Relaxed structures from a DFT study of a Ga vacancy near the interface of Al2O3 on GaN(0001)

They can include metastable forms and reference structures, such as a clean host or a free molecule. Learned potentials proposed many of the starting structures, and made any amorphous part.

A periodic cell (Al104Ga149H8N150O158, charge -3), relaxed in HSE06:
569
Lattice="11.037 11.47 0 -11.92 11.47 0 -0.3313 -0.3754 23.6772" pbc="T T T"
N -3.614 5.503 0.048
N 0.79 10.101 0.047
N 0.358 21.561 0.047
N 2.5 3.977 0.086
N -0.521 4.787 0.139
N 4.558 6.225 0.136
N 6.988 8.705 0.128
N -3.166 13.897 0.118
N 8.304 13.934 0.125
N 2.099 15.481 0.085
N -0.928 16.25 0.141
N 0.337 1.687 0.21
N -4.52 8.559 0.158
N -7.573 9.37 0.193
N 3.895 9.377 0.206
N -5.382 11.644 0.246
N -0.102 13.163 0.209
N 4.309 17.747 0.18
N 1.641 7.086 0.288
N -1.445 7.837 0.295
N -2.32 10.881 0.292
N 9.177 10.912 0.295
N 6.083 11.683 0.263
N 1.248 18.54 0.268
N -1.868 19.31 0.299
Ga -4.561 15.286 0.638
Ga -8.936 10.635 0.746
Ga -6.753 12.979 0.674
Ga 4.718 12.964 0.68
Ga -9.764 13.668 0.708
Ga 1.715 13.67 0.708
Ga 6.919 15.208 0.676
Ga -0.997 3.008 0.78
Ga 4.322 4.517 0.752
Ga 1.247 5.255 0.804
Ga -1.894 6.006 0.807
Ga -4.92 6.756 0.777
Ga 3.513 7.556 0.826
Ga 0.334 8.369 0.844
Ga -5.812 9.839 0.832
Ga 5.694 9.796 0.835
Ga 2.555 10.626 0.752
Ga -0.511 11.348 0.806
Ga -1.46 14.497 0.77
Ga 3.872 15.948 0.759
Ga 0.786 16.717 0.81
Ga -2.417 17.48 0.771
Ga 3.035 19.053 0.827
Ga -0.116 19.827 0.841
Ga -0.959 22.809 0.806
Ga -2.796 9.087 0.888
Ga 8.629 9.056 0.883
Ga -3.617 12.208 0.854
Ga 7.857 12.188 0.854
N 2.109 2.204 2.685
N -0.977 2.98 2.735
N 4.298 4.487 2.729
N -4.948 6.794 2.739
N -8.937 10.63 2.715
N 2.534 10.636 2.722
N -6.735 12.92 2.67
N 4.737 12.933 2.677
N 1.67 13.683 2.682
N -1.419 14.45 2.73
N -4.524 15.207 2.664
N 6.954 15.208 2.683
N 3.866 15.972 2.723
N -2.307 17.492 2.742
N 1.225 5.269 2.755
N -1.868 6.022 2.761
N 3.419 7.58 2.778
N 0.34 8.344 2.783
N -2.76 9.096 2.814
N 8.73 9.108 2.821
N -5.832 9.861 2.77
N 5.637 9.88 2.787
N -0.528 11.383 2.751
N 10.959 11.383 2.754
N -3.632 12.165 2.786
N 7.847 12.173 2.79
N 0.793 16.741 2.756
N 2.997 19.042 2.765
N -0.086 19.808 2.78
N 6.521 6.81 2.997
Ga 4.787 6.293 3.325
Ga -8.485 12.418 3.341
Ga 2.989 12.413 3.346
Ga -6.274 14.712 3.321
Ga 5.198 14.694 3.337
Ga -4.11 17.008 3.322
Ga 0.356 1.701 3.363
Ga 2.557 3.985 3.36
Ga -0.531 4.756 3.388
Ga -3.637 5.504 3.362
Ga 1.678 7.055 3.392
Ga -1.422 7.811 3.394
Ga -4.524 8.577 3.407
Ga 6.946 8.559 3.389
Ga -7.612 9.367 3.373
Ga 3.876 9.358 3.373
Ga 0.796 10.121 3.406
Ga -2.302 10.893 3.398
Ga 9.177 10.881 3.395
Ga -5.413 11.67 3.364
Ga 6.062 11.658 3.365
Ga -0.094 13.181 3.358
Ga -3.205 13.978 3.355
Ga 8.285 13.957 3.372
Ga 2.105 15.455 3.364
Ga -0.994 16.238 3.372
Ga 4.32 17.752 3.361
Ga 1.225 18.522 3.395
Ga -1.882 19.274 3.376
Ga 0.351 21.587 3.403
N 0.346 1.697 5.327
N -2.74 2.478 5.336
N 2.53 3.981 5.33
N -0.54 4.753 5.349
N -3.632 5.522 5.319
N 4.718 6.284 5.344
N -1.423 7.811 5.349
N -7.613 9.361 5.329
N 3.861 9.365 5.34
N -5.403 11.654 5.321
N 6.073 11.671 5.328
N -8.496 12.409 5.309
N 2.98 12.414 5.313
N -0.094 13.167 5.323
N -3.179 13.937 5.326
N -6.277 14.696 5.299
N 5.201 14.705 5.303
N 2.102 15.458 5.328
N -0.97 16.223 5.34
N -4.046 16.966 5.337
N 4.318 17.767 5.319
N 1.225 18.517 5.349
N -1.856 19.281 5.345
N 1.649 7.048 5.352
N -4.515 8.591 5.353
N 6.974 8.633 5.385
N 0.78 10.111 5.355
N -2.295 10.882 5.351
N 9.19 10.894 5.356
N 0.344 21.58 5.354
Ga 4.311 4.506 5.923
Ga 6.527 6.8 5.853
Ga -6.733 12.929 5.942
Ga 4.744 12.924 5.949
Ga -4.511 15.215 5.947
Ga 3.873 15.976 5.928
Ga -0.09 -0.08 5.991
Ga 2.103 2.205 5.973
Ga -0.97 2.966 5.978
Ga 1.226 5.264 5.985
Ga -1.868 6.026 5.966
Ga -4.949 6.799 5.951
Ga -8.049 7.572 5.952
Ga 3.428 7.567 5.951
Ga 0.342 8.325 5.986
Ga -2.735 9.096 5.974
Ga 8.743 9.098 5.971
Ga -5.846 9.876 5.956
Ga 5.636 9.879 5.959
Ga -8.936 10.635 5.973
Ga 2.546 10.631 5.974
Ga -0.53 11.392 5.99
Ga -3.631 12.159 5.954
Ga 7.845 12.153 5.96
Ga 1.66 13.675 5.974
Ga -1.416 14.442 5.967
Ga 6.964 15.211 5.953
Ga 0.78 16.734 5.983
Ga -2.313 17.494 5.96
Ga -0.104 19.793 5.981
N 2.094 2.2 7.941
N -0.961 2.954 7.946
N -4.067 3.745 7.908
N 4.308 4.504 7.88
N -1.874 6.023 7.921
N -4.939 6.817 7.9
N 6.539 6.816 7.866
N -8.052 7.577 7.906
N 3.418 7.58 7.914
N 0.342 8.316 7.946
N -2.716 9.093 7.928
N -5.847 9.882 7.906
N 5.624 9.893 7.919
N -8.946 10.632 7.926
N 2.528 10.635 7.929
N -3.626 12.141 7.914
N 7.848 12.144 7.922
N -6.747 12.92 7.897
N 4.73 12.928 7.903
N 1.653 13.675 7.94
N -1.402 14.425 7.938
N -4.509 15.205 7.909
N 3.871 15.987 7.876
N -2.306 17.494 7.923
N -0.092 19.785 7.943
N -3.148 20.565 7.934
N 1.213 5.261 7.966
N -11.994 11.378 7.955
N -0.518 11.378 7.951
N 0.776 16.733 7.962
Ga -2.743 2.454 8.537
Ga 2.57 3.98 8.541
Ga -6.711 6.304 8.49
Ga 4.776 6.302 8.462
Ga -4.503 8.621 8.514
Ga 6.973 8.61 8.487
Ga -7.616 9.369 8.536
Ga 3.861 9.366 8.536
Ga -5.408 11.676 8.545
Ga -3.184 13.928 8.534
Ga -6.287 14.706 8.5
Ga 5.19 14.708 8.505
Ga 2.127 15.454 8.54
Ga -4.084 17.007 8.53
Ga 0.349 1.67 8.629
Ga -0.574 4.75 8.577
Ga -3.637 5.532 8.558
Ga 1.676 7.058 8.573
Ga -1.414 7.791 8.583
Ga -10.689 10.084 8.608
Ga 0.789 10.086 8.609
Ga -2.286 10.883 8.573
Ga 9.192 10.879 8.575
Ga 6.065 11.675 8.557
Ga -8.498 12.405 8.58
Ga 2.979 12.404 8.581
Ga -0.098 13.144 8.622
Ga -1.018 16.221 8.576
Ga 1.233 18.528 8.572
Ga -1.855 19.26 8.58
N -6.696 6.325 10.415
N 4.783 6.316 10.402
N -4.49 8.673 10.448
N 6.986 8.67 10.434
N -6.29 14.724 10.432
N 5.186 14.73 10.434
N -2.741 2.461 10.476
N 2.596 3.977 10.507
N -3.668 5.538 10.523
N -1.41 7.755 10.541
N -7.625 9.381 10.478
N 3.85 9.376 10.482
N -2.259 10.887 10.523
N 9.216 10.888 10.527
N -5.428 11.719 10.492
N 6.038 11.726 10.513
N -8.521 12.399 10.539
N 2.955 12.398 10.539
N -3.178 13.928 10.476
N 2.159 15.452 10.504
N -4.105 17.004 10.509
N -1.848 19.223 10.539
N 0.345 1.636 10.633
N -0.607 4.746 10.555
N 1.695 7.029 10.562
N -10.674 10.018 10.576
N 0.803 10.019 10.577
N -0.1 13.107 10.621
N -1.043 16.214 10.555
N 1.258 18.5 10.561
Ga -4.09 3.722 11.046
Ga 1.221 5.217 11.001
Ga 6.514 6.873 11.05
Ga -4.529 15.194 11.044
Ga 0.78 16.689 11.006
Ga -1.006 2.93 11.14
Ga 4.377 4.558 11.064
Ga -4.967 6.879 11.072
Ga -7.988 7.594 11.08
Ga 3.494 7.583 11.073
Ga -2.704 9.113 11.089
Ga 8.769 9.106 11.081
Ga -5.848 9.931 11.06
Ga 5.63 9.921 11.056
Ga -1.447 14.402 11.144
Ga 3.933 16.033 11.073
Ga 2.124 2.217 11.206
Ga -8.941 10.617 11.206
Ga 2.54 10.612 11.204
Ga -3.638 12.147 11.163
Ga 7.838 12.145 11.164
Ga -6.766 12.988 11.157
Ga 4.696 12.999 11.173
Ga 1.677 13.687 11.19
Ga -1.946 6.024 11.272
Ga 0.34 8.237 11.252
Ga -11.99 11.265 11.293
Ga -0.508 11.272 11.29
Ga -2.389 17.491 11.267
Ga -0.104 19.706 11.252
H -3.602 12.099 12.702
H 7.879 12.113 12.703
O 1.086 5.03 12.833
O -4.888 7.409 12.834
O 6.591 7.381 12.819
O 0.654 16.497 12.838
O -7.586 7.531 12.881
O 3.889 7.499 12.876
O -2.395 8.968 12.919
O -6.15 10.024 12.876
O 5.328 9.985 12.876
O -7.087 13.354 12.942
O 4.318 13.448 12.941
O -4.609 14.839 12.869
O 6.866 14.845 12.87
O -7.18 16.216 12.926
O 4.327 16.267 12.921
O -2.845 20.421 12.911
O 1.848 2.467 13.05
O 1.397 13.923 13.025
O -1.09 3.006 13.077
O -2.447 6.141 13.135
O -0.239 10.705 13.086
O -8.928 10.839 13.09
O 2.561 10.828 13.092
O -1.525 14.472 13.083
O -2.879 17.599 13.136
O -0.687 22.158 13.085
O 0.228 7.851 13.165
O -0.212 19.312 13.161
Al -3.329 7.683 13.666
Al -3.776 19.133 13.657
Al 0.504 3.59 13.788
Al -6.179 8.414 13.805
Al 5.304 8.369 13.802
Al -6.323 14.748 13.75
Al 5.159 14.792 13.75
Al 0.076 15.051 13.791
Al -2.764 2.904 13.882
Al 4.031 6.066 13.908
Al 0.835 6.373 13.941
Al -7.319 10.936 13.941
Al -3.205 14.377 13.889
Al 3.597 17.569 13.91
Al 0.393 17.84 13.946
Al 4.163 10.867 13.951
Al -0.901 9.207 14.068
Al -1.354 20.657 14.066
Al -10.355 11.12 14.304
Al 1.134 11.138 14.304
Al 2.431 13.86 14.489
Al -9.101 13.862 14.556
O 2.431 6.192 14.748
O -3.264 12.798 14.745
O 8.206 12.798 14.73
O 1.997 17.676 14.747
O -0.294 5.227 14.822
O 6.97 8.613 14.84
O -0.721 16.697 14.84
Al -2.143 5.742 14.919
O -4.502 8.637 14.851
Al -2.579 17.209 14.926
O 5.094 6.853 15.04
O -7.219 9.447 14.969
O 4.259 9.405 14.98
O -6.383 11.947 15.036
O 5.091 11.941 14.993
O -7.791 15.011 15.02
O 3.692 15.059 15.001
O 0.406 0.778 15.147
O -6.39 6.889 15.054
O -1.838 7.63 15.101
O -2.272 19.099 15.097
O -2.513 4.025 15.172
O 0.707 9.629 15.231
O 9.439 10.242 15.195
O -2.026 10.255 15.211
O -8.872 12.204 15.217
O 2.611 12.212 15.207
O -0.018 12.255 15.159
O -5.252 14.442 15.222
O 6.218 14.445 15.221
O -2.95 15.495 15.177
O 0.264 21.083 15.233
Al 9.693 11.966 15.349
O 0.947 14.599 15.333
O 1.336 3.137 15.359
Al -1.767 11.983 15.36
Al -4.889 12.645 15.601
Al 6.583 12.634 15.581
O -3.96 5.945 15.657
O -4.395 17.411 15.659
Al -3.5 9.644 15.942
Al 7.966 9.63 15.927
Al -4.971 7.335 16.121
Al 6.5 7.319 16.125
Al -4.015 4.221 16.292
Al -4.459 15.692 16.303
Al 2.423 6.478 16.502
O 7.265 11.09 16.531
Al -7.414 12.315 16.524
Al 4.064 12.305 16.498
Al 1.992 17.972 16.497
Al 0.605 1.949 16.628
Al -0.163 5.051 16.629
O -4.207 11.095 16.559
Al 0.208 13.452 16.622
Al 4.067 9.148 16.675
Al -7.399 9.169 16.658
Al 3.903 15.427 16.73
Al -0.596 16.562 16.652
O -1.173 1.439 16.812
O -8.876 8.224 16.826
O 2.576 8.209 16.822
O -1.577 12.937 16.816
Al -7.562 15.409 16.755
O -1.752 5.82 16.938
O 0.744 6.485 16.875
Al 0.976 9.093 16.887
O -2.191 17.306 16.944
O 0.31 18.011 16.863
Al 0.528 20.541 16.89
Al -1.858 7.602 17.033
Al -2.305 19.086 17.034
O -3.505 8.273 17.075
O 7.965 8.27 17.064
O -5.753 12.907 17.215
O 5.719 12.887 17.193
O 5.321 8.044 17.337
O -6.144 8.063 17.349
O -8.101 13.819 17.325
O 3.392 13.833 17.292
O 3.224 5.195 17.384
O -0.712 8.898 17.432
O -5.984 15.968 17.39
O 5.483 15.983 17.372
O 2.791 16.69 17.398
O -1.162 20.385 17.433
O -0.034 3.535 17.497
O -7.487 10.753 17.468
O 3.971 10.752 17.45
O -0.399 15.036 17.484
O -2.966 3.818 17.767
O -3.383 15.288 17.76
Al -1.899 2.46 18.021
Al -2.34 13.927 18.023
Al -4.755 11.835 18.085
Al 6.725 11.817 18.067
O -10.464 12.799 18.068
O 1.08 12.844 18.09
O -9.928 9.836 18.468
O 1.544 9.847 18.467
Al -2.408 5.35 18.695
O -3.396 12.649 18.749
O 8.06 12.662 18.743
Al -2.853 16.828 18.704
O -1.781 7.201 18.98
Al -8.54 13.812 19.05
Al 2.887 13.793 18.987
O -2.215 18.702 18.982
Al -6.407 7.689 19.066
Al 5.073 7.675 19.074
Al -1.19 9.318 19.117
Al -1.658 20.77 19.128
O 5.911 10.786 19.232
Al -10.394 11.439 19.193
Al 1.104 11.449 19.197
Al 5.459 16.113 19.204
O 2.142 3.658 19.31
O 8.671 10.128 19.299
O -5.561 10.796 19.255
O -0.622 11.026 19.306
O 1.715 15.148 19.336
Al -6.013 16.132 19.261
O -1.076 22.477 19.346
Al 0.323 3.463 19.385
O -0.755 4.959 19.416
Al 2.938 5.314 19.388
O -6.823 6.017 19.403
O 4.642 6.008 19.355
O 1.671 6.641 19.446
O -7.734 8.817 19.424
O 3.736 8.816 19.384
O -2.787 10.111 19.353
Al 4.1 10.644 19.367
Al -7.385 10.655 19.368
Al -0.114 14.961 19.378
O -1.171 16.457 19.372
Al 2.496 16.795 19.377
O -0.908 2.192 19.499
O -1.315 13.666 19.473
O 1.244 18.116 19.452
O -8.533 12.065 19.584
O 2.959 12.072 19.592
O -3.934 5.201 19.705
Al 1.946 8.443 19.656
Al -2.037 11.986 19.692
Al 9.41 11.963 19.683
O -7.072 14.727 19.681
O 4.38 14.751 19.679
O -4.353 16.678 19.697
Al 1.496 19.919 19.659
Al -0.194 6.659 19.81
Al -0.642 18.14 19.823
O -4.986 8.107 19.945
O 6.504 8.084 19.904
Al -4.354 9.692 19.878
Al 7.119 9.661 19.856
O 0.109 8.492 20.074
O -0.326 19.962 20.077
O -10.331 11.182 21.137
O 1.142 11.193 21.132
O 0.552 3.652 21.298
O 3.085 5.112 21.251
O -7.505 10.624 21.323
O 3.966 10.611 21.317
O 0.115 15.126 21.292
O 2.622 16.605 21.301
O -2.582 12.093 21.409
O 8.874 12.102 21.412
O -5.176 13.546 21.361
O 6.304 13.603 21.354
O -0.716 6.31 21.544
O -9.443 8.652 21.475
O 2.043 8.662 21.466
O -8.526 13.752 21.515
O 2.967 13.756 21.543
O -2.877 15.262 21.474
O -6.107 16.252 21.47
O 5.369 16.263 21.534
O -1.154 17.773 21.545
O -2.502 3.863 21.591
O -4.222 9.754 21.643
O 7.256 9.779 21.591
Al -6.647 14.434 21.595
Al 4.803 14.427 21.576
Al -3.867 5.129 21.661
O -3.461 6.924 21.729
O -6.652 7.649 21.747
O 4.829 7.645 21.715
O -1.442 9.261 21.744
Al -8.763 11.931 21.688
Al 2.726 11.919 21.688
Al -4.288 16.604 21.706
O -3.892 18.418 21.696
O -1.886 20.739 21.733
Al 0.49 9.599 21.782
Al 0.023 21.069 21.776
Al 2.255 3.663 21.889
Al -0.858 4.518 21.94
Al -4.847 8.072 21.9
Al -3.559 13.623 21.917
Al 7.915 13.604 21.917
Al 1.801 15.118 21.875
Al 6.636 8.074 21.999
Al -7.822 9.011 22.017
Al 3.677 8.987 22.04
Al -1.313 15.972 21.955
Al 4.04 17.374 22
Al 4.498 5.896 22.066
Al -1.849 7.527 22.149
Al -2.701 10.481 22.152
Al 8.753 10.471 22.162
Al -2.307 18.992 22.157
H -0.019 1.29 22.869
H 1.354 6.734 22.949
H -5.674 11.248 22.904
H 5.799 11.234 22.924
H -0.461 12.767 22.868
H 0.904 18.191 22.928
N -6.667 14.342 23.646
N -4.24 16.464 23.566
N -8.824 11.984 23.657
N 2.647 11.993 23.658
N 4.817 14.355 23.657
